Relaxed point defects in NaGaGe2Se6 (Cc)

Each is one defect in a periodic cell, named by the atoms that it adds and removes. Nearby atoms may have rearranged, and its site needn't be the most stable one. Unless it was free, the lattice is the bulk crystal's, which may come from another functional.

Na in place of one Se atom (Ga6Ge12Na7Se35, charge +3), relaxed in r2SCAN+rVV10:
60
Lattice="10.868 -6.2864 -0.2567 10.868 6.2864 -0.2567 -3.8904 0 11.9963" pbc="T T T"
Ga 10.691 5.009 -0.251
Se 16.152 -3.071 -0.002
Se 8.735 -3.263 0.121
Se 12.639 3.495 0.098
Na 10.664 0.492 0.393
Na 17.782 0.55 0.381
Na 3.723 0.753 0.42
Se 12.89 -1.249 1.49
Se 9.064 5.008 1.532
Se 5.719 -1.189 1.709
Ge 12.669 2.675 2.22
Ge 9.277 -3.004 2.36
Se 14.856 2.007 2.62
Ge 5.468 3.076 2.591
Se 11.247 -4.296 2.688
Se 7.664 2.196 2.836
Se 16.581 -0.969 3.149
Se 9.522 -0.795 3.125
Ge 14.3 -0.303 3.124
Ge 9.672 -6.012 3.184
Ge 7.218 -0.091 3.199
Se 7.771 -4.446 3.646
Se 11.026 2.382 3.752
Se 3.834 1.944 3.877
Na 3.957 -1.251 4.11
Se 13.261 -0.716 5.177
Se 9.809 5.587 5.311
Se 6.412 -0.618 5.368
Ga 12.387 1.473 5.611
Ga 5.275 1.518 5.806
Ga 8.868 -4.834 5.937
Se 13.946 3.267 6.019
Se 10.329 -2.97 6.157
Se 6.787 3.315 6.295
Na 15.81 -0.755 6.688
Na 8.712 -0.666 7.107
Na 1.368 -0.723 7.243
Se 10.877 1.288 7.457
Se 7.187 -5.083 7.601
Se 3.681 1.191 7.579
Ge 10.697 -3.118 8.478
Ge 3.48 -3.142 8.609
Ge 7.043 3.162 8.629
Se 12.834 -2.111 8.723
Se 5.619 -2.129 8.82
Se 9.184 4.181 8.926
Ge 12.288 0.197 9.017
Se 14.612 0.86 8.958
Ge 5.051 0.151 9.195
Se 0.085 0.869 9.341
Se 7.359 0.886 9.278
Ge -2.245 0.206 9.45
Se 9.027 -2.209 9.84
Se 1.786 -2.222 9.946
Se 5.391 4.126 9.992
Se 11.323 0.762 11.089
Se 7.824 -5.44 11.322
Se 4.101 0.692 11.282
Ga 10.507 -1.446 11.605
Ga 3.241 -1.498 11.738

Na in place of one Se atom (Ga6Ge12Na7Se35, charge -1), relaxed in r2SCAN+rVV10:
60
Lattice="10.868 -6.2864 -0.2567 10.868 6.2864 -0.2567 -3.8904 0 11.9963" pbc="T T T"
Ga 7.219 -1.478 -0.156
Se 8.588 -3.393 0.248
Se 4.951 2.846 0.271
Se 12.473 3.875 0.426
Na 3.111 0.491 0.839
Na 11.271 1.15 0.854
Na 17.443 0.932 1.008
Se 12.823 -1.388 1.427
Se 8.876 5.333 1.413
Se 5.706 -1.096 1.714
Se 14.705 1.903 2.142
Ge 9.132 -3.177 2.519
Ge 5.377 2.992 2.576
Se 11.161 -4.344 2.82
Se 7.627 2.224 2.81
Ge 14.268 -0.194 2.91
Ge 12.611 4.21 2.876
Se 16.501 -1.07 3.059
Se 9.501 -0.862 3.108
Ge 7.245 -0.066 3.206
Ge -0.269 -0.456 3.282
Se 11.033 2.416 3.613
Se 7.431 -4.1 3.881
Se 3.771 1.866 3.9
Na 4.892 -2.628 4.255
Se 13.36 -0.541 5.072
Se 9.662 5.479 5.215
Se 6.464 -0.553 5.404
Ga 12.319 1.6 5.429
Ga 8.843 -4.926 5.662
Ga 5.187 1.48 5.82
Se 10.545 -3.234 6.068
Se 6.674 3.324 6.247
Se 2.899 -2.796 6.312
Na 8.984 -0.764 6.738
Na 15.805 -0.729 6.683
Na 1.176 -0.603 7.169
Se 10.94 1.257 7.404
Se 7.249 -5.074 7.458
Se 3.72 1.095 7.691
Ge 10.753 -3.2 8.402
Ge 3.46 -3.108 8.594
Se 12.899 -2.182 8.63
Ge 7.047 3.158 8.57
Se 5.653 -2.205 8.836
Se 14.621 0.885 8.894
Se 9.16 4.209 8.863
Ge 12.327 0.114 8.956
Se 7.474 0.879 9.148
Ge 5.198 0.095 9.255
Ge -2.293 0.224 9.391
Se 0.056 0.838 9.44
Se 9.079 -2.138 9.631
Se 5.368 4.091 9.892
Se 1.864 -2.124 10.005
Se 7.54 -5.297 11.085
Se 11.413 0.606 11.07
Se 4.439 0.616 11.415
Ga 10.449 -1.566 11.571
Ga 6.652 5.092 11.719

Na in place of one Se atom (Ga6Ge12Na7Se35, charge +2, atomic moments summing to 0.6 μB), relaxed in r2SCAN+rVV10:
60
Lattice="10.868 -6.2864 -0.2567 10.868 6.2864 -0.2567 -3.8904 0 11.9963" pbc="T T T"
Ga 10.753 4.946 -0.249
Se 16.104 -3.139 -0.006
Se 8.775 -3.27 0.119
Se 12.501 3.329 0.158
Na 17.809 0.585 0.358
Na 3.714 0.658 0.42
Na 10.818 0.797 0.585
Se 12.844 -1.301 1.472
Se 9.054 5.019 1.495
Se 5.764 -1.217 1.714
Ge 9.292 -3.027 2.369
Ge 12.735 3.23 2.502
Se 14.816 2.006 2.595
Ge 5.439 3.071 2.589
Se 11.264 -4.329 2.691
Se 7.647 2.206 2.848
Se 16.514 -0.966 3.104
Se 9.533 -0.809 3.131
Ge 14.226 -0.248 3.072
Ge 9.671 -6.038 3.169
Ge 7.235 -0.089 3.206
Se 7.763 -4.47 3.63
Se 10.988 2.22 3.71
Se 3.826 1.9 3.877
Na 3.968 -1.261 4.119
Se 13.267 -0.714 5.166
Se 9.79 5.557 5.298
Se 6.421 -0.624 5.374
Ga 12.324 1.455 5.581
Ga 5.256 1.498 5.813
Ga 8.857 -4.857 5.914
Se 13.877 3.279 6.024
Se 10.316 -2.987 6.145
Se 6.753 3.312 6.259
Na 15.804 -0.735 6.656
Na 8.724 -0.665 7.09
Na 1.339 -0.736 7.236
Se 10.867 1.269 7.482
Se 7.188 -5.08 7.595
Se 3.682 1.166 7.605
Ge 10.697 -3.119 8.465
Ge 3.465 -3.135 8.6
Ge 7.06 3.165 8.589
Se 12.839 -2.121 8.706
Se 5.618 -2.14 8.806
Se 9.203 4.193 8.816
Ge 12.279 0.181 9.031
Se 14.601 0.865 8.952
Ge 5.093 0.152 9.21
Se 0.086 0.872 9.33
Se 7.39 0.896 9.258
Ge -2.243 0.189 9.439
Se 9.03 -2.194 9.812
Se 5.43 4.166 9.941
Se 1.811 -2.194 9.976
Se 11.332 0.73 11.119
Se 7.84 -5.471 11.315
Se 4.202 0.689 11.321
Ga 10.488 -1.477 11.619
Ga 3.302 -1.489 11.75

Na in place of one Ga atom (Ga5Ge12Na7Se36, charge -2), relaxed in r2SCAN+rVV10:
60
Lattice="10.868 -6.2864 -0.2567 10.868 6.2864 -0.2567 -3.8904 0 11.9963" pbc="T T T"
Se 8.724 -3.191 0.197
Se 12.251 2.592 0.175
Se 5.098 2.984 0.262
Na 17.936 0.733 0.704
Na 10.568 0.48 0.854
Na 3.287 0.695 1.087
Se 12.949 -1.285 1.518
Se 5.639 -1.184 1.631
Se 8.979 5.053 1.774
Ge 12.602 3.001 2.372
Ge 9.062 -3.154 2.525
Ge 5.499 3.157 2.565
Se 11.16 -4.225 2.774
Se 7.651 2.144 2.778
Se 14.818 2.153 2.811
Se 16.644 -0.849 2.964
Ge 14.346 -0.16 3.065
Se 9.394 -0.88 3.173
Ge 7.091 -0.144 3.188
Se 1.969 -0.967 3.287
Ge -0.352 -0.24 3.4
Se 7.38 -4.102 3.852
Se 3.86 2.12 3.884
Se 11.012 2.107 3.887
Se 13.469 -0.719 5.187
Se 6.207 -0.724 5.295
Se 9.828 5.692 5.381
Ga 12.498 1.448 5.646
Ga 8.786 -4.749 5.732
Ga 5.292 1.465 5.736
Se 10.286 -2.885 6.109
Se 6.997 3.136 6.071
Se 3.203 -3.034 6.298
Na 16.049 -0.765 6.591
Na 8.68 -0.538 6.883
Na 1.46 -0.733 7.032
Se 3.706 1.149 7.528
Se 11.027 1.212 7.541
Se 7.251 -5.016 7.553
Ge 10.722 -3.098 8.406
Ge 7.057 3.224 8.437
Ge 3.52 -3.141 8.619
Se 12.913 -2.186 8.639
Se 9.181 4.259 8.846
Se 5.659 -2.1 8.88
Se 14.75 0.872 8.982
Ge 12.464 0.113 9.064
Se 7.408 0.94 9.143
Ge 5.127 0.205 9.172
Se 0.142 0.911 9.248
Se 5.241 4.122 9.441
Ge -2.211 0.295 9.487
Se 9.127 -2.017 9.726
Se 1.828 -2.158 9.919
Se 11.573 0.656 11.18
Se 7.902 -5.28 11.254
Se 4.189 0.74 11.269
Ga 10.534 -1.479 11.619
Na 6.805 4.794 11.633
Ga 3.237 -1.426 11.749

Na in place of one Ga atom (Ga5Ge12Na7Se36, charge -1, atomic moments summing to 0.6 μB), relaxed in r2SCAN+rVV10:
60
Lattice="10.868 -6.2864 -0.2567 10.868 6.2864 -0.2567 -3.8904 0 11.9963" pbc="T T T"
Se 8.737 -3.19 0.197
Se 12.264 2.571 0.208
Se 5.123 3.001 0.269
Na 17.928 0.721 0.69
Na 10.561 0.435 0.853
Na 3.319 0.729 1.09
Se 12.945 -1.296 1.53
Se 5.643 -1.192 1.629
Se 9.015 5.041 1.756
Ge 12.591 3.022 2.422
Ge 9.06 -3.151 2.525
Ge 5.496 3.157 2.58
Se 11.163 -4.214 2.777
Se 7.647 2.142 2.785
Se 14.805 2.154 2.785
Se 16.639 -0.845 2.971
Ge 14.339 -0.165 3.073
Se 9.388 -0.88 3.187
Ge 7.085 -0.146 3.191
Se 1.973 -0.942 3.266
Ge -0.349 -0.224 3.406
Se 7.374 -4.113 3.84
Se 3.846 2.137 3.898
Se 10.989 2.136 3.908
Se 13.446 -0.715 5.188
Se 6.183 -0.729 5.288
Se 9.823 5.688 5.38
Ga 8.79 -4.747 5.714
Ga 5.288 1.464 5.734
Ga 12.488 1.452 5.652
Se 10.281 -2.879 6.113
Se 7.005 3.135 6.065
Se 3.218 -3.051 6.289
Na 16.049 -0.765 6.547
Na 8.655 -0.535 6.857
Na 1.489 -0.724 6.993
Se 7.252 -5.015 7.539
Se 3.723 1.176 7.548
Se 11.006 1.225 7.54
Ge 10.724 -3.102 8.401
Ge 7.074 3.215 8.421
Ge 3.533 -3.149 8.61
Se 12.902 -2.174 8.656
Se 5.669 -2.107 8.87
Se 9.18 4.261 8.891
Se 14.733 0.859 9.007
Ge 12.436 0.124 9.061
Ge 5.129 0.194 9.179
Se 0.166 0.906 9.236
Se 7.415 0.941 9.17
Ge -2.187 0.308 9.44
Se 5.26 4.128 9.45
Se 9.089 -2.102 9.766
Se 1.837 -2.174 9.912
Se 7.92 -5.244 11.222
Se 11.507 0.659 11.168
Se 4.19 0.737 11.273
Ga 10.525 -1.5 11.633
Na 6.855 4.807 11.626
Ga 3.239 -1.432 11.749

Na in place of one Ge atom (Ga6Ge11Na7Se36, charge -3), loosely relaxed in r2SCAN+rVV10:
60
Lattice="10.868 -6.2864 -0.2567 10.868 6.2864 -0.2567 -3.8904 0 11.9963" pbc="T T T"
Ga 7.051 -1.323 -0.106
Se 12.091 2.89 0.12
Se 8.924 -2.877 0.191
Na 17.847 1.08 0.192
Se 4.953 2.82 0.316
Na 3.772 0.067 0.416
Na 10.444 0.576 0.978
Se 9.176 5.302 1.422
Se 12.808 -1.273 1.454
Se 5.877 -1.154 2.029
Se 14.823 2.095 2.446
Ge 12.675 3.127 2.385
Ge 9.062 -3.051 2.545
Ge 5.43 3.085 2.595
Se 11.233 -4.092 2.715
Se 16.586 -0.878 2.809
Ge 14.292 -0.172 2.944
Se 7.65 2.273 2.923
Se 2.136 -0.824 3.076
Ge -0.172 -0.093 3.249
Se 9.506 -0.842 3.435
Ge 7.254 -0.016 3.499
Se 11.041 2.178 3.742
Se 7.429 -4.157 3.852
Se 3.826 2.093 3.983
Se 13.423 -0.663 5.065
Se 9.926 5.588 5.143
Ga 8.89 -4.858 5.644
Se 6.359 -0.485 5.621
Ga 12.593 1.589 5.575
Ga 5.204 1.61 5.904
Se 3.315 -3.072 6.11
Se 10.452 -3.075 6.088
Na 1.891 -0.632 6.212
Se 6.595 3.531 6.23
Na 15.719 -0.391 6.945
Na 8.804 -0.784 7.089
Se 11.019 1.119 7.404
Se 7.448 -5.155 7.552
Se 3.677 1.215 7.701
Ge 10.81 -3.299 8.402
Ge 7.141 3.159 8.484
Se 12.894 -2.218 8.704
Se 9.34 4.022 8.707
Na 2.734 -2.949 8.769
Se 5.448 -2.12 9.114
Ge 12.39 0.08 9.07
Se 7.391 0.901 9.145
Se 0.335 0.705 9.229
Ge -1.973 0.031 9.325
Ge 5.106 0.106 9.3
Se 14.536 0.853 9.307
Se 9.045 -2.392 9.687
Se 5.501 4.227 9.753
Se 1.217 -2.132 10.89
Se 11.248 0.518 11.097
Se 8.036 -5.698 11.201
Se 4.14 0.846 11.342
Ga 10.388 -1.654 11.563
Ga 6.846 4.82 11.645

Na in place of one Ge atom (Ga6Ge11Na7Se36, charge -2, atomic moments summing to 0.6 μB), loosely relaxed in r2SCAN+rVV10:
60
Lattice="10.868 -6.2864 -0.2567 10.868 6.2864 -0.2567 -3.8904 0 11.9963" pbc="T T T"
Ga 6.936 -1.4 -0.096
Se 12.124 2.845 0.14
Se 8.784 -2.998 0.193
Na 17.882 0.886 0.25
Se 5.027 2.885 0.292
Na 3.767 0.172 0.416
Na 10.401 0.599 0.861
Se 12.837 -1.202 1.477
Se 9.241 5.245 1.501
Se 5.854 -1.096 2.065
Ge 12.684 3.135 2.393
Ge 9.118 -3.027 2.51
Se 14.84 2.145 2.587
Ge 5.492 3.127 2.572
Se 11.282 -4.052 2.675
Se 16.651 -0.837 2.808
Se 7.709 2.305 2.926
Ge 14.352 -0.167 2.972
Se 2.194 -0.813 3.051
Ge -0.105 -0.056 3.263
Se 9.542 -0.806 3.354
Ge 7.286 0.017 3.482
Se 7.513 -4.151 3.811
Se 3.857 2.151 3.929
Se 11.144 2.249 3.902
Se 13.498 -0.728 5.093
Se 10.072 5.671 5.192
Se 6.399 -0.445 5.609
Ga 12.705 1.496 5.639
Ga 8.934 -4.818 5.658
Ga 5.223 1.649 5.846
Na 2.152 -0.657 6.05
Se 10.42 -2.978 6.094
Se 3.583 -3.183 6.173
Se 6.632 3.532 6.248
Na 15.774 -0.433 6.996
Na 8.816 -0.716 7.123
Se 11.103 1.16 7.444
Se 7.446 -5.151 7.527
Se 3.631 1.325 7.607
Ge 10.758 -3.295 8.399
Ge 7.068 3.126 8.518
Na 13.128 3.235 8.496
Se 12.855 -2.239 8.725
Se 5.046 -2.175 8.772
Se 9.269 3.977 8.767
Ge 12.42 0.058 9.127
Se 7.28 0.837 9.143
Ge 4.954 0.089 9.172
Se 0.292 0.707 9.227
Ge -2.008 0.011 9.317
Se 14.537 0.899 9.284
Se 9.026 -2.379 9.733
Se 5.443 4.158 9.842
Se 1.044 -2.145 10.989
Se 11.249 0.544 11.12
Se 7.986 -5.713 11.184
Se 4.055 0.734 11.268
Ga 10.405 -1.629 11.584
Ga 6.865 4.785 11.674

Ga in place of one Se atom (Ga7Ge12Na6Se35, charge +1), loosely relaxed in r2SCAN+rVV10:
60
Lattice="10.868 -6.2864 -0.2567 10.868 6.2864 -0.2567 -3.8904 0 11.9963" pbc="T T T"
Se 16.07 -3.118 0.004
Se 8.89 -3.288 0.183
Se 12.098 2.828 0.202
Na 17.957 0.675 0.573
Na 10.471 0.412 0.727
Na 3.57 0.794 0.977
Se 5.699 -1.28 1.343
Se 9.282 5.104 1.475
Se 12.906 -1.17 1.561
Ge 9.095 -3.107 2.521
Ge 12.66 3.15 2.514
Ge 5.489 3.246 2.585
Se 7.606 2.157 2.745
Se 14.847 2.246 2.672
Se 11.245 -4.109 2.771
Se 16.672 -0.771 3.014
Ge 7.046 -0.154 3.032
Ge 14.367 -0.063 3.08
Se 2.147 -0.832 3.238
Se 9.37 -0.825 3.168
Ge -0.164 -0.127 3.299
Se 11.008 2.215 3.843
Se 7.439 -4.071 3.868
Se 3.809 2.266 3.884
Se 6.051 -0.703 5.108
Se 9.774 5.562 5.12
Se 13.497 -0.465 5.228
Ga 8.89 -4.845 5.66
Ga 5.283 1.51 5.658
Ga 12.388 1.642 5.755
Se 10.578 -3.154 6.13
Se 6.918 3.254 6.116
Na 8.622 -0.896 6.572
Na 1.436 -0.125 6.64
Se 2.729 -2.695 6.728
Na 16.01 -0.674 6.739
Se 10.802 1.021 7.472
Se 7.464 -5.149 7.587
Se 3.846 1.302 7.568
Ge 7.227 3.051 8.429
Ge 10.84 -3.215 8.47
Se 5.615 -2.206 8.746
Se 12.952 -2.134 8.74
Se 9.426 4.04 8.687
Ge 12.338 0.147 9.019
Ge 3.299 -2.886 9.068
Ge 5.22 0.095 9.066
Se 7.522 0.779 9.072
Se 14.563 1.002 9.079
Ge -1.948 0.07 9.361
Se 0.355 0.769 9.366
Se 5.559 4.099 9.719
Se 9.103 -2.289 9.759
Se 4.127 0.579 11.1
Se 8.034 -5.72 11.23
Se 11.44 0.665 11.168
Ga 10.72 3.389 11.287
Ga 3.341 -1.666 11.453
Ga 10.418 -1.525 11.64
Ga 6.872 4.801 11.608

Ga in place of one Se atom (Ga7Ge12Na6Se35, charge +3), relaxed in r2SCAN+rVV10:
60
Lattice="10.868 -6.2864 -0.2567 10.868 6.2864 -0.2567 -3.8904 0 11.9963" pbc="T T T"
Ga 10.864 5.053 -0.191
Se 16.013 -3.216 -0.001
Se 8.497 -3.449 0.18
Na 3.531 0.573 0.163
Se 12.915 3.772 0.259
Na 17.684 0.302 0.497
Na 10.87 1.064 0.775
Se 12.811 -1.222 1.424
Se 9.158 4.951 1.541
Se 5.604 -1.148 1.644
Ge 9.196 -3.095 2.36
Se 15.101 1.936 2.622
Ge 5.347 2.956 2.579
Ge 13.254 3.457 2.575
Se 11.216 -4.296 2.667
Ge 14.188 -0.22 3.044
Se 7.555 2.143 2.985
Ge 9.699 -6.068 3.201
Se 16.403 -1.156 3.243
Se 9.4 -0.871 3.151
Ge 7.137 -0.154 3.156
Se 7.739 -4.563 3.649
Se 11.32 2.619 3.614
Ga 3.933 -0.914 3.692
Se 3.701 1.695 3.933
Se 13.155 -0.635 5.103
Se 6.019 -0.877 5.199
Se 9.848 5.596 5.347
Ga 12.411 1.607 5.541
Ga 8.853 -4.837 5.911
Ga 5.164 1.392 5.948
Se 10.234 -2.907 6.106
Se 3.219 -2.992 6.275
Se 6.775 3.102 6.317
Na 15.737 -0.841 6.592
Na 8.64 -0.617 7.121
Na 1.435 -0.787 7.172
Se 10.898 1.334 7.399
Se 7.096 -5.111 7.481
Se 3.687 1.112 7.786
Ge 10.693 -3.111 8.403
Ge 3.549 -3.173 8.594
Se 12.832 -2.118 8.677
Ge 7.04 3.114 8.69
Se 9.14 4.222 8.818
Se 5.693 -2.179 8.923
Se 14.623 0.82 8.936
Ge 12.285 0.203 8.961
Se 0.017 0.858 9.205
Ge 5.158 0.09 9.35
Ge -2.341 0.233 9.357
Se 7.437 0.873 9.407
Se 9.031 -2.207 9.766
Se 1.802 -2.221 9.867
Se 5.47 4.072 10.129
Se 11.329 0.723 11.058
Se 7.683 -5.318 11.176
Se 4.216 0.602 11.453
Ga 10.45 -1.461 11.57
Ga 3.242 -1.565 11.656

Ga in place of one Se atom (Ga7Ge12Na6Se35, charge -1), loosely relaxed in r2SCAN+rVV10:
60
Lattice="10.868 -6.2864 -0.2567 10.868 6.2864 -0.2567 -3.8904 0 11.9963" pbc="T T T"
Se 16.005 -3.183 0.047
Se 12.105 3.032 0.101
Se 8.689 -3.27 0.183
Na 10.585 0.577 0.613
Na 17.844 0.72 0.671
Na 3.357 0.766 0.785
Se 12.902 -1.145 1.478
Se 5.607 -1.145 1.627
Se 9.212 5.167 1.597
Ge 12.693 3.217 2.379
Ge 9.061 -3.105 2.499
Se 14.845 2.22 2.589
Ge 5.452 3.207 2.628
Se 11.223 -4.066 2.755
Se 7.601 2.196 2.835
Se 16.629 -0.794 3.017
Ge 14.331 -0.074 3.028
Se 9.37 -0.81 3.083
Se 2.14 -0.787 3.242
Ge 7.068 -0.101 3.186
Ge -0.168 -0.076 3.362
Se 11.045 2.199 3.691
Se 7.402 -4.073 3.826
Se 3.834 2.218 3.984
Se 13.451 -0.595 5.149
Se 9.828 5.669 5.223
Se 6.181 -0.653 5.291
Ga 12.422 1.544 5.572
Ga 8.765 -4.777 5.722
Ga 5.31 1.547 5.822
Se 10.314 -2.966 6.148
Se 3.09 -2.937 6.241
Se 6.94 3.232 6.308
Na 16.032 -0.801 6.696
Na 8.566 -0.739 7.019
Na 1.456 -0.576 7.018
Se 10.888 1.239 7.429
Se 7.326 -5.14 7.567
Se 3.699 1.218 7.59
Ge 3.545 -3.198 8.531
Ge 10.716 -3.223 8.455
Se 12.847 -2.13 8.666
Ge 7.318 3.162 8.709
Se 5.653 -2.167 8.817
Se 14.652 0.807 8.904
Ge 12.339 0.157 8.983
Ge 5.047 0.11 9.182
Se 7.304 0.749 9.239
Ge -2.097 -0.245 9.291
Se 0.193 0.83 9.321
Ga 9.787 3.46 9.696
Se 9.067 -2.23 9.809
Se 1.872 -2.208 9.858
Se 5.326 3.979 9.854
Se 7.806 -5.645 11.11
Se 11.445 0.717 11.102
Se 4.098 0.671 11.27
Ga 10.485 -1.459 11.589
Ga 6.668 4.909 11.607
Ga 3.213 -1.495 11.762

Ga in place of one Se atom (Ga7Ge12Na6Se35, charge -3), loosely relaxed in r2SCAN+rVV10:
60
Lattice="10.868 -6.2864 -0.2567 10.868 6.2864 -0.2567 -3.8904 0 11.9963" pbc="T T T"
Ga 7.202 -1.482 -0.144
Se 12.291 2.981 -0.088
Se 16.229 -3.093 0.025
Se 8.782 -3.25 0.291
Na 17.793 0.726 0.513
Na 3.796 0.766 0.601
Na 10.788 0.611 0.917
Se 13.061 -1.279 1.563
Se 9.221 5.21 1.567
Se 5.77 -1.144 1.757
Ge 12.964 3.35 2.152
Se 15.022 2.148 2.314
Ge 9.094 -3.111 2.615
Ge 5.315 3.146 2.781
Se 11.183 -4.133 2.941
Se 16.815 -0.742 2.947
Se 7.664 2.23 2.858
Ge 14.566 -0.056 2.955
Se 9.457 -0.819 3.228
Ge 7.183 -0.01 3.3
Se 11.167 2.265 3.373
Ge -0.107 -0.223 3.504
Se 3.442 1.066 3.85
Se 7.349 -3.985 3.908
Ga 2.24 -0.995 3.875
Se 13.616 -0.274 5.118
Ga 12.504 1.867 5.315
Se 9.565 5.603 5.271
Se 6.428 -0.713 5.45
Ga 8.711 -4.797 5.708
Se 2.84 -2.335 5.801
Ga 4.923 1.129 5.788
Se 6.22 3.225 6.136
Se 10.381 -3.096 6.167
Na 8.97 -0.546 6.776
Na 15.832 -0.599 6.931
Se 11.162 1.373 7.326
Na 1.007 -0.904 7.389
Se 7.254 -5.017 7.642
Se 3.539 0.981 7.752
Ge 6.926 3.058 8.389
Ge 3.288 -3.231 8.514
Ge 10.677 -3.169 8.484
Se 12.832 -2.16 8.595
Se 9.087 4.121 8.575
Se 5.574 -2.251 8.915
Ge 12.409 0.151 9.009
Se 7.39 0.82 9.031
Ge 5.106 0.005 9.23
Se 14.66 0.779 9.303
Ge -2.209 0.112 9.403
Se 0.105 0.84 9.453
Se 9.042 -2.197 9.832
Se 5.405 4.088 9.844
Se 1.774 -2.178 10.186
Se 11.299 0.689 11.015
Se 7.891 -5.697 11.313
Se 4.375 0.645 11.379
Ga 10.59 -1.543 11.617
Ga 6.797 4.747 11.736

Ga in place of one Se atom (Ga7Ge12Na6Se35, charge +2, atomic moments summing to 0.7 μB), relaxed in r2SCAN+rVV10:
60
Lattice="10.868 -6.2864 -0.2567 10.868 6.2864 -0.2567 -3.8904 0 11.9963" pbc="T T T"
Ga 10.818 4.979 -0.22
Se 16.045 -3.198 0.004
Se 8.561 -3.423 0.157
Se 12.685 3.502 0.18
Na 3.626 0.57 0.284
Na 17.672 0.396 0.507
Na 10.922 1.008 0.727
Se 12.819 -1.28 1.447
Se 9.087 4.968 1.502
Se 5.627 -1.229 1.705
Ge 9.236 -3.08 2.35
Ge 13.028 3.418 2.542
Se 14.971 1.952 2.556
Ge 5.386 3.018 2.597
Se 11.232 -4.34 2.654
Se 7.584 2.134 2.903
Ge 14.218 -0.229 3.032
Se 9.442 -0.864 3.124
Ge 9.672 -6.077 3.173
Se 16.478 -1.054 3.171
Ge 7.148 -0.162 3.187
Se 7.749 -4.529 3.637
Se 11.152 2.405 3.623
Se 3.775 1.815 3.928
Ga 3.796 -1.051 4.001
Se 13.238 -0.648 5.124
Se 6.235 -0.773 5.325
Se 9.813 5.569 5.322
Ga 12.351 1.548 5.527
Ga 8.852 -4.849 5.905
Ga 5.216 1.431 5.887
Se 10.256 -2.934 6.122
Se 3.087 -2.949 6.259
Se 6.785 3.181 6.29
Na 15.804 -0.793 6.579
Na 8.664 -0.61 7.095
Na 1.395 -0.71 7.181
Se 10.885 1.316 7.429
Se 7.138 -5.087 7.538
Se 3.705 1.148 7.721
Ge 10.698 -3.102 8.427
Ge 3.511 -3.133 8.583
Ge 7.064 3.142 8.641
Se 12.842 -2.118 8.694
Se 9.183 4.227 8.778
Se 5.669 -2.161 8.862
Se 14.617 0.856 8.907
Ge 12.289 0.199 8.975
Se 0.044 0.875 9.249
Ge 5.136 0.113 9.306
Ge -2.297 0.216 9.402
Se 7.423 0.893 9.359
Se 9.028 -2.203 9.786
Se 1.807 -2.191 9.906
Se 5.454 4.144 10.009
Se 11.328 0.713 11.068
Se 7.772 -5.397 11.261
Se 4.235 0.611 11.426
Ga 10.466 -1.483 11.597
Ga 3.234 -1.544 11.741

Ga in place of one Na atom (Ga7Ge12Na5Se36, charge +2), loosely relaxed in r2SCAN+rVV10:
60
Lattice="10.868 -6.2864 -0.2567 10.868 6.2864 -0.2567 -3.8904 0 11.9963" pbc="T T T"
Se 12.493 3.08 0.033
Se 8.915 -3.106 0.145
Na 18.052 0.752 0.404
Se 4.18 2.451 0.605
Na 10.531 0.913 0.881
Se 12.688 -1.021 1.439
Ga 2.159 1.255 1.355
Se 9.362 5.138 1.613
Se 5.654 -1.294 1.686
Ge 12.842 3.199 2.33
Ge 9.119 -3.011 2.453
Se 16.488 -0.976 2.694
Se 14.943 2.171 2.671
Se 11.383 -4.049 2.803
Se 7.382 2.155 2.78
Ge 5.172 2.989 2.762
Ge 14.258 -0.102 2.977
Se 2.295 -0.655 3.108
Ge 7.014 -0.174 3.228
Se 9.363 -0.771 3.251
Ge -0.075 -0.116 3.437
Se 7.607 -4.285 3.711
Se 11.128 2.415 3.725
Se 3.632 2.292 4.34
Se 13.373 -0.618 5.091
Se 6.115 -0.697 5.34
Se 10.016 5.645 5.312
Ga 12.472 1.557 5.591
Ga 8.918 -4.795 5.7
Ga 5.246 1.459 5.933
Se 10.394 -2.945 6.102
Se 6.82 3.268 6.23
Se 3.224 -3.003 6.315
Na 15.885 -0.698 6.65
Na 8.644 -0.642 6.831
Na 1.57 -0.726 7.195
Se 7.386 -5.146 7.545
Se 10.959 1.191 7.458
Se 3.736 1.198 7.769
Ge 10.782 -3.17 8.405
Ge 7.149 3.117 8.541
Ge 3.488 -3.166 8.648
Se 12.921 -2.214 8.755
Se 9.326 4.094 8.805
Se 5.637 -2.167 8.924
Ge 12.357 0.079 9.01
Se 14.653 0.83 9.015
Se 7.445 0.849 9.222
Ge -1.993 0.111 9.316
Ge 5.141 0.135 9.318
Se 0.259 0.859 9.355
Se 8.99 -2.276 9.647
Se 5.496 4.134 9.872
Se 1.822 -2.256 10.027
Se 7.723 -5.571 11.159
Se 11.475 0.459 11.172
Se 4.156 0.736 11.372
Ga 10.212 -1.539 11.562
Ga 6.902 4.731 11.719
Ga 3.254 -1.447 11.811
